Relaxed structures: Fd-3m LuRh2(111) on P-3m1 PdTe2(0001)

4 cells of LuRh2(111) on 7 of PdTe2(0001), with [01-1] along [5-4-10]; the film is strained by +2.7% and +2.7% in the plane and −1.8% along its normal. The learned potential PET-MAD placed the film on the substrate, for up to three pairs of terminations. DFT then relaxed up to 6 Å on each side of the interface, with the rest of the substrate held and the rest of the film rigid, and the same atoms of each slab alone.

The interface (24 Lu, 21 Pd, 48 Rh and 42 Te atoms), relaxed in r2SCAN+rVV10:
135
Lattice="-2.0278 10.537 0 -8.1114 -7.0247 0 0 0 40.32" pbc="T T F"
Te -8.113 -2.342 7.304
Te -4.058 -2.342 7.304
Te -6.085 1.171 7.304
Te -2.03 1.171 7.304
Te -8.113 4.683 7.304
Te -4.058 4.683 7.304
Te -2.03 8.195 7.304
Pd -6.085 -3.513 8.672
Pd -8.113 -0.001 8.672
Pd -4.057 -0.001 8.672
Pd -0.002 -0.001 8.672
Pd -6.085 3.511 8.672
Pd -2.03 3.511 8.672
Pd -4.057 7.024 8.672
Te -8.115 -4.684 10.015
Te -6.087 -1.171 10.015
Te -2.031 -1.171 10.015
Te -8.115 2.341 10.015
Te -4.059 2.341 10.015
Te -6.087 5.853 10.015
Te -2.031 5.853 10.015
Te -8.111 -2.342 12.478
Te -4.056 -2.342 12.478
Te -6.084 1.171 12.478
Te -2.028 1.171 12.478
Te -8.111 4.683 12.478
Te -4.056 4.683 12.478
Te -2.028 8.195 12.478
Pd -6.083 -3.512 13.845
Pd -8.111 0 13.845
Pd -4.056 0 13.845
Pd 0 0 13.845
Pd -6.084 3.512 13.845
Pd -2.028 3.512 13.845
Pd -4.056 7.025 13.845
Te -8.111 -4.683 15.212
Te -6.084 -1.171 15.212
Te -2.028 -1.171 15.212
Te -8.111 2.342 15.212
Te -4.056 2.342 15.212
Te -6.084 5.854 15.212
Te -2.028 5.854 15.212
Te -8.189 -2.44 17.539
Te -4.128 -2.224 17.505
Te -7.993 4.669 17.525
Te -2.043 8.207 17.549
Te -6.148 1.112 17.588
Te -1.95 1.166 17.605
Te -4.103 4.811 17.612
Pd -6.077 -3.526 18.872
Pd -8.222 -0.034 18.909
Pd -10.049 3.454 18.902
Pd -4.057 7.167 18.913
Pd -4.128 0 18.96
Pd -2.023 3.477 18.961
Pd -6.063 3.558 18.967
Te -4.058 2.335 20.28
Te -6.525 -1.371 20.441
Te -7.699 -4.997 20.492
Te -6.016 6.332 20.493
Te -2.183 -1.05 20.67
Te -7.923 2.357 20.68
Te -2.054 5.641 20.699
Lu -2.042 8.18 22.306
Lu -4.675 -0.446 22.408
Lu -1.354 3.194 22.399
Lu -6.162 4.206 22.381
Rh -8.138 -1.26 22.545
Rh -9.033 4.042 22.557
Rh -5.097 7.707 22.563
Rh -4.048 2.314 22.779
Lu -6.075 -3.531 23.115
Lu -1.794 0.092 23.504
Lu -7.142 1.486 23.518
Lu -3.265 5.416 23.501
Rh -8.057 -5.209 24.708
Rh -6.557 -0.963 24.723
Rh -5.66 6.14 24.722
Rh -8.627 -2.604 24.815
Rh -4.017 -1.776 24.827
Rh -9.138 -0.031 24.762
Rh -9.63 2.63 24.784
Rh -7.631 4.343 24.81
Rh -3.565 7.905 24.787
Rh -4.517 0.866 24.907
Rh -2.555 2.663 24.902
Rh -5.088 3.463 24.893
Lu -6.082 -3.532 26.413
Lu -2.031 -0.03 26.58
Lu -7.098 1.743 26.584
Lu -3.029 5.246 26.575
Rh -5.127 -0.669 26.881
Rh -0.927 2.892 26.873
Rh -6.113 4.731 26.874
Rh -2.02 8.162 26.862
Lu -8.107 -1.184 27.401
Lu -4.052 2.328 27.401
Lu -9.121 4.084 27.401
Lu -5.066 7.596 27.401
Rh -7.613 -3.823 28.993
Rh -5.565 -2.044 28.998
Rh -3.557 -0.31 28.993
Rh -6.064 0.563 28.994
Rh -8.627 1.446 28.993
Rh -1.51 1.468 28.998
Rh -6.579 3.224 28.998
Rh -2.008 4.075 28.994
Rh -4.571 4.958 28.993
Rh -7.078 5.832 28.994
Rh -2.524 6.736 28.998
Rh -3.022 9.344 28.994
Lu -8.102 -1.186 30.627
Lu -4.046 2.327 30.627
Lu -9.116 4.083 30.627
Lu -5.06 7.595 30.627
Rh -6.078 -3.528 31.034
Rh -2.022 -0.015 31.034
Rh -7.092 1.741 31.034
Rh -3.036 5.253 31.034
Lu -5.061 -0.602 31.9
Lu -1.005 2.91 31.9
Lu -6.075 4.666 31.9
Lu -2.019 8.179 31.9
Rh -6.591 -5.017 33.029
Rh -4.53 -3.232 33.029
Rh -7.107 -2.334 33.027
Rh -2.535 -1.505 33.029
Rh -7.605 0.251 33.029
Rh -0.474 0.281 33.029
Rh -3.052 1.179 33.027
Rh -5.544 2.037 33.029
Rh -8.121 2.935 33.027
Rh -3.549 3.763 33.029
Rh -1.488 5.549 33.029
Rh -4.066 6.447 33.027

The strained slab of Fd-3m LuRh2(111) alone (24 Lu and 48 Rh atoms), relaxed in r2SCAN+rVV10:
72
Lattice="-2.0278 10.537 0 -8.1114 -7.0247 0 0 0 24" pbc="T T F"
Lu -5.067 -0.609 6.695
Lu -1.017 2.904 6.695
Lu -6.086 4.661 6.697
Lu -2.026 8.172 6.695
Rh -8.118 -1.169 6.92
Rh -4.05 2.342 6.921
Rh -9.122 4.097 6.92
Rh -5.077 7.621 6.921
Lu -6.082 -3.524 7.742
Lu -2.024 -0.015 7.741
Lu -7.093 1.742 7.742
Lu -3.038 5.255 7.742
Rh -8.104 -5.298 9.082
Rh -8.608 -2.636 9.074
Rh -4.043 -1.788 9.089
Rh -6.6 -0.895 9.074
Rh -9.112 -0.029 9.086
Rh -4.549 0.873 9.072
Rh -9.623 2.631 9.073
Rh -2.549 2.622 9.08
Rh -5.064 3.479 9.082
Rh -7.62 4.375 9.079
Rh -5.567 6.142 9.07
Rh -3.559 7.882 9.074
Lu -6.082 -3.522 10.839
Lu -2.027 -0.01 10.838
Lu -7.097 1.747 10.839
Lu -3.041 5.259 10.839
Rh -5.072 -0.592 11.158
Rh -1.013 2.919 11.158
Rh -6.083 4.676 11.157
Rh -2.029 8.189 11.158
Lu -8.11 -1.175 11.692
Lu -4.054 2.337 11.692
Lu -9.124 4.093 11.692
Lu -5.068 7.605 11.692
Rh -7.615 -3.814 13.285
Rh -5.568 -2.035 13.29
Rh -3.559 -0.301 13.285
Rh -6.066 0.572 13.286
Rh -8.629 1.455 13.285
Rh -1.512 1.477 13.29
Rh -6.582 3.233 13.29
Rh -2.011 4.084 13.286
Rh -4.573 4.967 13.285
Rh -7.08 5.84 13.286
Rh -2.526 6.745 13.29
Rh -3.024 9.353 13.286
Lu -8.104 -1.177 14.919
Lu -4.049 2.336 14.919
Lu -9.118 4.092 14.919
Lu -5.062 7.604 14.919
Rh -6.08 -3.519 15.326
Rh -2.025 -0.006 15.326
Rh -7.094 1.75 15.326
Rh -3.039 5.262 15.326
Lu -5.063 -0.593 16.192
Lu -1.007 2.919 16.192
Lu -6.077 4.675 16.192
Lu -2.021 8.188 16.192
Rh -6.593 -5.009 17.32
Rh -4.532 -3.223 17.321
Rh -7.11 -2.325 17.318
Rh -2.537 -1.496 17.32
Rh -7.607 0.26 17.32
Rh -0.477 0.289 17.321
Rh -3.054 1.188 17.318
Rh -5.546 2.046 17.321
Rh -8.123 2.944 17.318
Rh -3.551 3.772 17.32
Rh -1.49 5.558 17.321
Rh -4.068 6.456 17.318

The interface (24 Lu, 21 Pd, 48 Rh and 42 Te atoms), relaxed in r2SCAN+rVV10:
135
Lattice="-2.0278 10.537 0 -8.1114 -7.0247 0 0 0 40.32" pbc="T T F"
Te -8.113 -2.342 6.972
Te -4.058 -2.342 6.972
Te -6.085 1.171 6.972
Te -2.03 1.171 6.972
Te -8.113 4.683 6.972
Te -4.058 4.683 6.972
Te -2.03 8.195 6.972
Pd -6.085 -3.513 8.341
Pd -8.113 -0.001 8.341
Pd -4.057 -0.001 8.341
Pd -0.002 -0.001 8.341
Pd -6.085 3.511 8.341
Pd -2.03 3.511 8.341
Pd -4.057 7.024 8.341
Te -8.115 -4.684 9.684
Te -6.087 -1.171 9.684
Te -2.031 -1.171 9.684
Te -8.115 2.341 9.684
Te -4.059 2.341 9.684
Te -6.087 5.853 9.684
Te -2.031 5.853 9.684
Te -8.111 -2.342 12.146
Te -4.056 -2.342 12.146
Te -6.084 1.171 12.146
Te -2.028 1.171 12.146
Te -8.111 4.683 12.146
Te -4.056 4.683 12.146
Te -2.028 8.195 12.146
Pd -6.083 -3.512 13.514
Pd -8.111 0 13.514
Pd -4.056 0 13.514
Pd 0 0 13.514
Pd -6.084 3.512 13.514
Pd -2.028 3.512 13.514
Pd -4.056 7.025 13.514
Te -8.111 -4.683 14.881
Te -6.084 -1.171 14.881
Te -2.028 -1.171 14.881
Te -8.111 2.342 14.881
Te -4.056 2.342 14.881
Te -6.084 5.854 14.881
Te -2.028 5.854 14.881
Te -8.057 4.364 17.25
Te -4.445 -2.498 17.292
Te -2.062 1.391 17.34
Te -8.072 -2.223 17.39
Te -5.881 1.19 17.359
Te -1.802 8.292 17.368
Te -3.927 5.113 17.579
Pd -4.116 7.632 18.308
Pd -3.831 -0.165 18.454
Pd -6.274 -3.81 18.594
Pd -5.9 3.458 18.588
Pd -0.14 0.087 18.652
Pd -7.95 0.135 18.779
Pd -1.991 3.82 18.852
Te -8.229 -4.579 20.182
Te -5.829 -0.377 20.284
Te -6.833 5.066 20.42
Lu -3.95 5.562 20.616
Te -9.449 2.121 20.736
Te -3.733 2.607 20.681
Te -2.972 -2.234 20.777
Te -9.145 -1.262 20.877
Lu -1.805 0.398 21.381
Lu -6.624 2.219 21.411
Lu -5.944 -3 21.52
Rh -3.127 8.452 22.728
Rh -7.827 -4.794 22.894
Rh -4.774 4.021 22.891
Rh -6.175 -0.398 22.99
Rh -8.673 0.503 22.972
Rh -2.218 3.14 23.005
Rh -7.29 4.94 23.024
Rh -5.222 6.671 23.027
Rh -8.191 -2.16 23.096
Rh -4.203 1.379 23.092
Rh -9.222 3.207 23.103
Rh -3.64 -1.21 23.154
Lu -2.698 5.81 24.145
Lu -1.659 0.483 24.565
Lu -6.771 2.244 24.607
Lu -5.713 -3.005 24.655
Rh -8.748 -3.664 25.049
Rh -5.728 5.131 25.034
Rh -1.744 8.676 25.03
Rh -4.79 -0.088 25.098
Lu -7.847 -0.678 25.535
Lu -3.668 2.906 25.472
Lu -4.648 8.06 25.497
Lu -8.788 4.618 25.597
Rh -7.282 -3.334 27.124
Rh -5.256 -1.578 27.123
Rh -3.226 0.179 27.124
Rh -5.759 1.058 27.122
Rh -8.296 1.935 27.124
Rh -1.2 1.935 27.123
Rh -6.27 3.691 27.123
Rh -1.703 4.57 27.122
Rh -4.24 5.447 27.124
Rh -6.773 6.326 27.122
Rh -2.214 7.203 27.123
Rh -2.717 9.839 27.122
Lu -7.782 -0.701 28.764
Lu -3.726 2.812 28.764
Lu -8.796 4.568 28.764
Lu -4.74 8.08 28.764
Rh -5.758 -3.041 29.221
Rh -1.703 0.471 29.221
Rh -6.772 2.227 29.221
Rh -2.716 5.74 29.221
Lu -4.741 -0.116 29.699
Lu -0.685 3.396 29.699
Lu -5.755 5.153 29.699
Lu -1.699 8.665 29.699
Rh -6.254 -4.519 31.312
Rh -4.23 -2.739 31.312
Rh -6.779 -1.873 31.317
Rh -2.199 -1.006 31.312
Rh -7.268 0.75 31.312
Rh -0.175 0.773 31.312
Rh -2.723 1.64 31.317
Rh -5.244 2.529 31.312
Rh -7.793 3.396 31.317
Rh -3.212 4.262 31.312
Rh -1.188 6.042 31.312
Rh -3.737 6.908 31.317
Lu -4.737 -0.116 32.825
Lu -0.681 3.396 32.825
Lu -5.751 5.152 32.825
Lu -1.695 8.664 32.825
Rh -7.781 -0.701 33.363
Rh -3.725 2.811 33.363
Rh -8.795 4.567 33.363
Rh -4.739 8.079 33.363

The strained slab of Fd-3m LuRh2(111) alone (24 Lu and 48 Rh atoms), relaxed in r2SCAN+rVV10:
72
Lattice="-2.0278 10.537 0 -8.1114 -7.0247 0 0 0 25.6" pbc="T T F"
Lu -5.708 -2.956 6.987
Lu -1.634 0.55 6.987
Lu -6.724 2.305 6.987
Lu -2.646 5.82 6.987
Rh -7.841 -4.876 8.29
Rh -8.073 -2.142 8.291
Rh -3.781 -1.365 8.29
Rh -6.26 -0.191 8.288
Rh -8.847 0.395 8.291
Rh -4.014 1.369 8.288
Rh -9.094 3.125 8.29
Rh -2.211 3.325 8.288
Rh -4.8 3.902 8.29
Rh -7.282 5.075 8.289
Rh -5.035 6.635 8.289
Rh -3.222 8.58 8.289
Lu -5.708 -3.01 9.982
Lu -1.654 0.504 9.982
Lu -6.722 2.259 9.982
Lu -2.667 5.772 9.982
Rh -8.746 -3.586 10.317
Rh -4.688 -0.073 10.317
Rh -9.759 1.681 10.318
Rh -5.705 5.194 10.317
Lu -7.731 -0.66 10.827
Lu -3.677 2.852 10.826
Lu -8.747 4.607 10.827
Lu -4.691 8.12 10.826
Rh -7.23 -3.294 12.419
Rh -5.204 -1.538 12.418
Rh -3.174 0.218 12.419
Rh -5.707 1.097 12.418
Rh -8.244 1.974 12.419
Rh -1.148 1.974 12.418
Rh -6.218 3.73 12.418
Rh -1.651 4.61 12.418
Rh -4.188 5.487 12.419
Rh -6.721 6.366 12.418
Rh -2.162 7.243 12.418
Rh -2.665 9.878 12.418
Lu -7.73 -0.661 14.059
Lu -3.674 2.851 14.059
Lu -8.744 4.607 14.059
Lu -4.688 8.12 14.059
Rh -5.706 -3.002 14.516
Rh -1.65 0.511 14.516
Rh -6.72 2.267 14.516
Rh -2.664 5.779 14.516
Lu -8.744 -3.589 14.995
Lu -4.689 -0.076 14.995
Lu -9.758 1.68 14.995
Lu -5.703 5.192 14.995
Rh -8.234 -6.212 16.608
Rh -6.202 -4.479 16.607
Rh -4.178 -2.7 16.608
Rh -6.727 -1.833 16.613
Rh -2.146 -0.967 16.607
Rh -9.248 -0.944 16.608
Rh -7.216 0.789 16.607
Rh -2.671 1.679 16.613
Rh -5.192 2.569 16.608
Rh -7.741 3.435 16.613
Rh -3.16 4.302 16.607
Rh -3.685 6.948 16.613
Lu -8.74 -3.589 18.12
Lu -4.685 -0.077 18.12
Lu -9.754 1.679 18.12
Lu -5.699 5.192 18.12
Rh -7.729 -0.662 18.659
Rh -3.673 2.85 18.659
Rh -8.743 4.607 18.659
Rh -4.687 8.119 18.659

The interface (24 Lu, 21 Pd, 48 Rh and 42 Te atoms), relaxed in r2SCAN+rVV10:
135
Lattice="-2.0278 10.537 0 -8.1114 -7.0247 0 0 0 40.32" pbc="T T F"
Te -8.113 -2.342 7.262
Te -4.058 -2.342 7.262
Te -6.085 1.171 7.262
Te -2.03 1.171 7.262
Te -8.113 4.683 7.262
Te -4.058 4.683 7.262
Te -2.03 8.195 7.262
Pd -6.085 -3.513 8.631
Pd -8.113 -0.001 8.631
Pd -4.057 -0.001 8.631
Pd -0.002 -0.001 8.631
Pd -6.085 3.511 8.631
Pd -2.03 3.511 8.631
Pd -4.057 7.024 8.631
Te -8.115 -4.684 9.974
Te -6.087 -1.171 9.974
Te -2.031 -1.171 9.974
Te -8.115 2.341 9.974
Te -4.059 2.341 9.974
Te -6.087 5.853 9.974
Te -2.031 5.853 9.974
Te -8.111 -2.342 12.436
Te -4.056 -2.342 12.436
Te -6.084 1.171 12.436
Te -2.028 1.171 12.436
Te -8.111 4.683 12.436
Te -4.056 4.683 12.436
Te -2.028 8.195 12.436
Pd -6.083 -3.512 13.804
Pd -8.111 0 13.804
Pd -4.056 0 13.804
Pd 0 0 13.804
Pd -6.084 3.512 13.804
Pd -2.028 3.512 13.804
Pd -4.056 7.025 13.804
Te -8.111 -4.683 15.171
Te -6.084 -1.171 15.171
Te -2.028 -1.171 15.171
Te -8.111 2.342 15.171
Te -4.056 2.342 15.171
Te -6.084 5.854 15.171
Te -2.028 5.854 15.171
Te -4.159 -2.31 17.52
Te -2.03 1.171 17.498
Te -8.1 4.595 17.509
Te -4 4.746 17.5
Te -8.101 -2.287 17.594
Te -6.15 1.16 17.569
Te -2.004 8.151 17.578
Pd -6.097 -3.569 18.89
Pd -4.146 0.038 18.906
Pd -6.045 3.528 18.865
Pd -1.968 3.572 18.911
Pd -4.107 7.058 18.865
Pd -2.023 10.444 18.915
Pd -8.123 -0.001 19.076
Te -2.232 -1.189 20.247
Te -3.982 2.496 20.224
Te -8.006 -4.853 20.257
Te -6.084 5.842 20.257
Te -2.143 5.982 20.539
Te -6.203 -1.341 20.56
Te -7.942 2.339 20.552
Rh -4.246 -0.623 22.188
Rh -9.557 3.658 22.192
Rh -2.49 3.956 22.19
Rh -8.345 -1.558 22.331
Rh -6.677 0.587 22.327
Rh -9.362 0.939 22.314
Rh -7.679 5.574 22.316
Rh -5.076 4.627 22.353
Rh -5.572 7.344 22.356
Rh -4.47 2.065 22.643
Rh -8.172 -4.221 22.674
Rh -1.62 -1.401 22.665
Lu -6.016 -2.441 23.618
Lu -7.097 3.05 23.61
Lu -3.19 6.389 23.621
Lu -2.055 1.155 23.655
Rh -5.137 0.426 24.44
Rh -1.165 4.221 24.44
Rh -6.124 5.84 24.404
Rh -1.872 9.369 24.436
Lu -8.127 -0.003 24.737
Lu -7.12 -5.318 24.896
Lu -3.102 -1.741 24.895
Lu -4.047 3.521 24.892
Rh -1.03 0.017 26.436
Rh -4.578 6.186 26.444
Rh -5.139 -3.538 26.458
Rh -7.63 -2.65 26.453
Rh -5.612 -0.934 26.507
Rh -3.558 0.858 26.45
Rh -6.106 1.745 26.454
Rh -8.594 2.648 26.502
Rh -1.561 2.626 26.458
Rh -6.575 4.35 26.461
Rh -2.09 5.299 26.503
Rh -2.568 7.908 26.467
Lu -7.128 -5.286 28.043
Lu -3.072 -1.773 28.043
Lu -8.142 -0.017 28.043
Lu -4.086 3.495 28.043
Rh -6.114 -2.36 28.575
Rh -2.058 1.153 28.575
Rh -7.128 2.909 28.575
Rh -3.072 6.421 28.575
Lu -5.1 0.567 28.944
Lu -1.045 4.079 28.944
Lu -6.114 5.835 28.944
Lu -2.059 9.347 28.944
Rh -6.629 -3.848 30.666
Rh -4.568 -2.072 30.667
Rh -7.134 -1.174 30.668
Rh -2.573 -0.335 30.666
Rh -7.643 1.421 30.666
Rh -0.512 1.44 30.667
Rh -3.078 2.339 30.668
Rh -5.582 3.196 30.667
Rh -8.148 4.095 30.668
Rh -3.587 4.933 30.666
Rh -1.526 6.709 30.667
Rh -4.092 7.607 30.668
Lu -5.091 0.562 32.019
Lu -1.036 4.075 32.019
Lu -6.105 5.831 32.019
Lu -2.05 9.343 32.019
Rh -7.123 -5.299 32.823
Rh -3.067 -1.786 32.823
Rh -8.137 -0.03 32.823
Rh -4.081 3.482 32.823
Lu -6.11 -2.369 33.041
Lu -2.054 1.144 33.041
Lu -7.124 2.9 33.041
Lu -3.068 6.412 33.041

The strained slab of Fd-3m LuRh2(111) alone (24 Lu and 48 Rh atoms), relaxed in r2SCAN+rVV10:
72
Lattice="-2.0278 10.537 0 -8.1114 -7.0247 0 0 0 24" pbc="T T F"
Rh -8.124 -4.099 6.702
Rh -8.64 -1.445 6.706
Rh -4.069 -0.587 6.702
Rh -6.631 0.3 6.703
Rh -9.138 1.169 6.702
Rh -4.584 2.068 6.706
Rh -9.654 3.824 6.706
Rh -2.576 3.812 6.703
Rh -5.083 4.682 6.702
Rh -7.645 5.568 6.703
Rh -5.598 7.336 6.706
Rh -3.59 9.081 6.703
Lu -6.108 -2.332 7.789
Lu -2.052 1.18 7.789
Lu -7.122 2.936 7.789
Lu -3.066 6.449 7.789
Rh -5.092 0.599 8.726
Rh -1.036 4.111 8.726
Rh -6.106 5.867 8.726
Rh -2.05 9.379 8.726
Lu -7.125 -5.267 9.066
Lu -3.069 -1.755 9.066
Lu -8.138 0.001 9.066
Lu -4.083 3.514 9.066
Rh -5.119 -3.482 10.733
Rh -7.596 -2.623 10.734
Rh -5.609 -0.893 10.738
Rh -1.063 0.03 10.733
Rh -3.54 0.889 10.734
Rh -6.133 1.786 10.733
Rh -8.61 2.645 10.734
Rh -1.553 2.619 10.738
Rh -6.623 4.376 10.738
Rh -2.077 5.299 10.733
Rh -4.554 6.158 10.734
Rh -2.567 7.888 10.738
Lu -7.123 -5.26 12.313
Lu -3.067 -1.747 12.313
Lu -8.137 0.009 12.313
Lu -4.081 3.521 12.313
Rh -6.109 -2.334 12.845
Rh -2.053 1.179 12.845
Rh -7.123 2.935 12.845
Rh -3.067 6.447 12.845
Lu -5.096 0.593 13.215
Lu -1.04 4.105 13.215
Lu -6.109 5.861 13.215
Lu -2.054 9.374 13.215
Rh -6.624 -3.821 14.937
Rh -4.563 -2.046 14.937
Rh -7.129 -1.148 14.939
Rh -2.568 -0.309 14.937
Rh -7.638 1.447 14.937
Rh -0.507 1.466 14.937
Rh -3.073 2.365 14.939
Rh -5.577 3.222 14.937
Rh -8.143 4.121 14.939
Rh -3.582 4.959 14.937
Rh -1.521 6.735 14.937
Rh -4.087 7.633 14.939
Lu -5.087 0.588 16.289
Lu -1.031 4.101 16.289
Lu -6.1 5.857 16.289
Lu -2.045 9.369 16.289
Rh -7.118 -5.272 17.094
Rh -3.063 -1.76 17.094
Rh -8.132 -0.004 17.094
Rh -4.077 3.508 17.094
Lu -6.105 -2.343 17.312
Lu -2.049 1.17 17.312
Lu -7.119 2.926 17.312
Lu -3.063 6.438 17.312
